Relaxed structures from a DFT study of CH3O adsorbed on Rh(111)

They can include metastable forms and reference structures, such as a clean host or a free molecule. Learned potentials proposed many of the starting structures, and made any amorphous part.

A slab (CH3ORh64), relaxed in rev-vdW-DF2 with the first 32 atoms held:
69
Lattice="10.7803 0 0 -5.3901 9.336 0 0 0 22.5" pbc="T T F"
Rh 0 1.556 6
Rh 2.695 1.556 6
Rh 5.39 1.556 6
Rh 8.085 1.556 6
Rh -1.347 3.89 6
Rh 1.347 3.89 6
Rh 4.043 3.89 6
Rh 6.738 3.89 6
Rh -2.695 6.224 6
Rh 0 6.224 6
Rh 2.695 6.224 6
Rh 5.39 6.224 6
Rh -4.043 8.558 6
Rh -1.348 8.558 6
Rh 1.348 8.558 6
Rh 4.043 8.558 6
Rh 1.347 0.778 8.2
Rh 4.043 0.778 8.2
Rh 6.738 0.778 8.2
Rh 9.433 0.778 8.2
Rh 0 3.112 8.2
Rh 2.695 3.112 8.2
Rh 5.39 3.112 8.2
Rh 8.085 3.112 8.2
Rh -1.347 5.446 8.2
Rh 1.347 5.446 8.2
Rh 4.043 5.446 8.2
Rh 6.738 5.446 8.2
Rh -2.695 7.78 8.2
Rh 0 7.78 8.2
Rh 2.695 7.78 8.2
Rh 5.39 7.78 8.2
Rh -0.004 0.028 10.403
Rh 2.69 0.004 10.365
Rh 5.386 0.003 10.366
Rh 8.08 0.004 10.365
Rh 1.342 2.337 10.355
Rh 4.037 2.337 10.365
Rh 6.733 2.335 10.363
Rh 9.428 2.337 10.357
Rh -2.677 4.657 10.4
Rh -0.005 4.67 10.357
Rh 2.669 4.658 10.403
Rh 5.386 4.672 10.363
Rh -1.351 7.006 10.363
Rh 1.341 7.004 10.365
Rh 4.038 7.005 10.361
Rh 6.732 7.003 10.363
Rh 2.723 1.54 12.528
Rh 8.044 1.543 12.528
Rh 5.383 1.563 12.533
Rh 4.045 3.894 12.534
Rh 6.721 3.895 12.534
Rh -2.708 6.236 12.534
Rh 2.693 6.233 12.531
Rh 5.384 6.228 12.531
Rh -0.01 6.266 12.528
Rh -4.045 8.554 12.534
Rh -1.357 8.561 12.533
Rh 1.345 8.559 12.533
Rh 4.034 8.555 12.531
Rh -0.005 1.523 12.567
Rh -1.391 3.915 12.57
Rh 1.374 3.911 12.567
O -0.013 3.12 13.986
C -0.017 3.125 15.42
H -0.921 2.607 15.775
H 0.883 2.604 15.777
H -0.017 4.167 15.772

A slab (CH3ORh64), relaxed in rev-vdW-DF2 with the first 32 atoms held:
69
Lattice="10.7803 0 0 -5.3901 9.336 0 0 0 22.5" pbc="T T F"
Rh 0 1.556 6
Rh 2.695 1.556 6
Rh 5.39 1.556 6
Rh 8.085 1.556 6
Rh -1.347 3.89 6
Rh 1.347 3.89 6
Rh 4.043 3.89 6
Rh 6.738 3.89 6
Rh -2.695 6.224 6
Rh 0 6.224 6
Rh 2.695 6.224 6
Rh 5.39 6.224 6
Rh -4.043 8.558 6
Rh -1.348 8.558 6
Rh 1.348 8.558 6
Rh 4.043 8.558 6
Rh 1.347 0.778 8.2
Rh 4.043 0.778 8.2
Rh 6.738 0.778 8.2
Rh 9.433 0.778 8.2
Rh 0 3.112 8.2
Rh 2.695 3.112 8.2
Rh 5.39 3.112 8.2
Rh 8.085 3.112 8.2
Rh -1.347 5.446 8.2
Rh 1.347 5.446 8.2
Rh 4.043 5.446 8.2
Rh 6.738 5.446 8.2
Rh -2.695 7.78 8.2
Rh 0 7.78 8.2
Rh 2.695 7.78 8.2
Rh 5.39 7.78 8.2
Rh 2.69 0.025 10.403
Rh 5.384 0.004 10.364
Rh 8.082 0.002 10.364
Rh 10.776 0.006 10.368
Rh 1.349 2.334 10.373
Rh 4.038 2.337 10.352
Rh 6.731 2.337 10.364
Rh 9.428 2.338 10.363
Rh 0.001 4.668 10.355
Rh 2.696 4.667 10.373
Rh 5.365 4.66 10.403
Rh 8.071 4.676 10.359
Rh -1.362 7.01 10.359
Rh 1.342 7.004 10.363
Rh 4.035 7.003 10.368
Rh 6.726 7.009 10.367
Rh 5.431 1.533 12.516
Rh -0.023 1.559 12.532
Rh 8.089 1.56 12.529
Rh -1.366 3.9 12.526
Rh 1.285 3.926 12.512
Rh 6.745 3.897 12.53
Rh -2.707 6.231 12.529
Rh -0.018 6.235 12.526
Rh 2.681 6.243 12.532
Rh 5.375 6.226 12.536
Rh -1.349 8.548 12.53
Rh -4.052 8.57 12.536
Rh 1.346 8.553 12.529
Rh 4.04 8.56 12.532
Rh 2.707 1.568 12.595
Rh 4.038 3.873 12.595
O 3.454 2.674 14.212
H 1.725 3.672 14.904
C 2.632 3.148 15.278
H 2.316 2.288 15.888
H 3.22 3.851 15.888

A slab (CH3ORh64), relaxed in rev-vdW-DF2 with the first 32 atoms held:
69
Lattice="10.7803 0 0 -5.3901 9.336 0 0 0 22.5" pbc="T T F"
Rh 0 1.556 6
Rh 2.695 1.556 6
Rh 5.39 1.556 6
Rh 8.085 1.556 6
Rh -1.347 3.89 6
Rh 1.347 3.89 6
Rh 4.043 3.89 6
Rh 6.738 3.89 6
Rh -2.695 6.224 6
Rh 0 6.224 6
Rh 2.695 6.224 6
Rh 5.39 6.224 6
Rh -4.043 8.558 6
Rh -1.348 8.558 6
Rh 1.348 8.558 6
Rh 4.043 8.558 6
Rh 1.347 0.778 8.2
Rh 4.043 0.778 8.2
Rh 6.738 0.778 8.2
Rh 9.433 0.778 8.2
Rh 0 3.112 8.2
Rh 2.695 3.112 8.2
Rh 5.39 3.112 8.2
Rh 8.085 3.112 8.2
Rh -1.347 5.446 8.2
Rh 1.347 5.446 8.2
Rh 4.043 5.446 8.2
Rh 6.738 5.446 8.2
Rh -2.695 7.78 8.2
Rh 0 7.78 8.2
Rh 2.695 7.78 8.2
Rh 5.39 7.78 8.2
Rh 2.689 4.671 10.338
Rh 2.689 0.008 10.357
Rh 5.386 0.005 10.368
Rh 8.08 0.003 10.366
Rh 10.771 0.006 10.364
Rh 1.342 2.347 10.383
Rh 4.04 2.348 10.379
Rh 6.733 2.337 10.364
Rh 9.427 2.337 10.366
Rh 0.005 4.663 10.382
Rh 5.377 4.663 10.379
Rh 8.079 4.669 10.368
Rh -1.345 7 10.355
Rh 1.354 7 10.382
Rh 4.028 7 10.383
Rh 6.728 7.003 10.357
Rh 2.691 1.525 12.522
Rh -0.015 1.557 12.533
Rh 5.389 1.556 12.535
Rh 8.078 1.56 12.534
Rh -1.365 3.891 12.534
Rh 6.737 3.891 12.535
Rh -2.703 6.231 12.527
Rh -0.041 6.247 12.524
Rh 5.415 6.243 12.522
Rh -4.049 8.562 12.525
Rh -1.357 8.561 12.527
Rh 1.338 8.573 12.534
Rh 4.035 8.57 12.533
Rh 1.33 3.89 12.573
Rh 4.045 3.889 12.575
Rh 2.686 6.24 12.573
O 2.695 4.668 14.04
C 2.71 4.66 15.473
H 2.713 3.617 15.823
H 1.812 5.179 15.839
H 3.616 5.178 15.822

A slab (CH3ORh64), relaxed in rev-vdW-DF2 with the first 32 atoms held:
69
Lattice="10.7803 0 0 -5.3901 9.336 0 0 0 22.5" pbc="T T F"
Rh 0 1.556 6
Rh 2.695 1.556 6
Rh 5.39 1.556 6
Rh 8.085 1.556 6
Rh -1.347 3.89 6
Rh 1.347 3.89 6
Rh 4.043 3.89 6
Rh 6.738 3.89 6
Rh -2.695 6.224 6
Rh 0 6.224 6
Rh 2.695 6.224 6
Rh 5.39 6.224 6
Rh -4.043 8.558 6
Rh -1.348 8.558 6
Rh 1.348 8.558 6
Rh 4.043 8.558 6
Rh 1.347 0.778 8.2
Rh 4.043 0.778 8.2
Rh 6.738 0.778 8.2
Rh 9.433 0.778 8.2
Rh 0 3.112 8.2
Rh 2.695 3.112 8.2
Rh 5.39 3.112 8.2
Rh 8.085 3.112 8.2
Rh -1.347 5.446 8.2
Rh 1.347 5.446 8.2
Rh 4.043 5.446 8.2
Rh 6.738 5.446 8.2
Rh -2.695 7.78 8.2
Rh 0 7.78 8.2
Rh 2.695 7.78 8.2
Rh 5.39 7.78 8.2
Rh 2.688 0.002 10.365
Rh 5.387 0.005 10.365
Rh 8.083 0.026 10.398
Rh 10.775 0.006 10.367
Rh 1.34 2.338 10.364
Rh 4.04 2.335 10.363
Rh 6.732 2.338 10.354
Rh 9.421 2.333 10.372
Rh -0.008 4.67 10.357
Rh 2.7 4.675 10.359
Rh 5.406 4.66 10.399
Rh 8.074 4.667 10.375
Rh -1.354 7.004 10.362
Rh 1.35 7.01 10.359
Rh 4.043 7.008 10.371
Rh 6.735 7.005 10.367
Rh 5.336 1.537 12.517
Rh 0.008 1.558 12.533
Rh 2.677 1.56 12.529
Rh -1.303 3.921 12.51
Rh 1.35 3.901 12.526
Rh 4.019 3.899 12.53
Rh -2.698 6.243 12.531
Rh 0.001 6.236 12.526
Rh 2.692 6.23 12.531
Rh 5.391 6.229 12.537
Rh 1.34 8.549 12.527
Rh -4.052 8.562 12.535
Rh -1.359 8.553 12.53
Rh 4.037 8.57 12.537
Rh 8.061 1.565 12.602
Rh 6.726 3.879 12.603
O 7.291 2.665 14.208
H -1.781 3.669 14.937
C 8.094 3.132 15.293
H 8.406 2.264 15.895
H 7.489 3.82 15.905

A slab (CH3ORh64), relaxed in rev-vdW-DF2 with the first 32 atoms held:
69
Lattice="10.7803 0 0 -5.3901 9.336 0 0 0 22.5" pbc="T T F"
Rh 0 1.556 6
Rh 2.695 1.556 6
Rh 5.39 1.556 6
Rh 8.085 1.556 6
Rh -1.347 3.89 6
Rh 1.347 3.89 6
Rh 4.043 3.89 6
Rh 6.738 3.89 6
Rh -2.695 6.224 6
Rh 0 6.224 6
Rh 2.695 6.224 6
Rh 5.39 6.224 6
Rh -4.043 8.558 6
Rh -1.348 8.558 6
Rh 1.348 8.558 6
Rh 4.043 8.558 6
Rh 1.347 0.778 8.2
Rh 4.043 0.778 8.2
Rh 6.738 0.778 8.2
Rh 9.433 0.778 8.2
Rh 0 3.112 8.2
Rh 2.695 3.112 8.2
Rh 5.39 3.112 8.2
Rh 8.085 3.112 8.2
Rh -1.347 5.446 8.2
Rh 1.347 5.446 8.2
Rh 4.043 5.446 8.2
Rh 6.738 5.446 8.2
Rh -2.695 7.78 8.2
Rh 0 7.78 8.2
Rh 2.695 7.78 8.2
Rh 5.39 7.78 8.2
Rh 2.691 -0.001 10.364
Rh 5.382 0.001 10.363
Rh 8.079 0.003 10.361
Rh 1.342 2.335 10.364
Rh 4.038 2.337 10.365
Rh 6.735 2.347 10.375
Rh 9.424 2.341 10.365
Rh -2.696 4.686 10.381
Rh -0.006 4.672 10.361
Rh 2.691 4.67 10.363
Rh 5.39 4.671 10.368
Rh -4.03 6.995 10.39
Rh -1.36 6.998 10.383
Rh 1.337 7.006 10.363
Rh 4.045 7.003 10.359
Rh 5.389 9.332 10.363
Rh 8.082 1.546 12.53
Rh -0.004 1.554 12.529
Rh 2.688 1.56 12.531
Rh 5.38 1.552 12.531
Rh -1.336 3.87 12.523
Rh 1.343 3.891 12.528
Rh 4.024 3.89 12.528
Rh 0.007 6.227 12.526
Rh 2.684 6.229 12.527
Rh 5.347 6.237 12.522
Rh -4.059 8.576 12.531
Rh -1.355 8.571 12.527
Rh 1.338 8.56 12.53
Rh 4.027 8.565 12.529
Rh 6.72 3.872 12.553
Rh -2.724 6.214 12.63
H 6.964 4.192 14.585
O -2.643 5.948 14.576
C 7.142 5.179 15.152
H 6.16 5.694 15.193
H 7.45 4.871 16.169
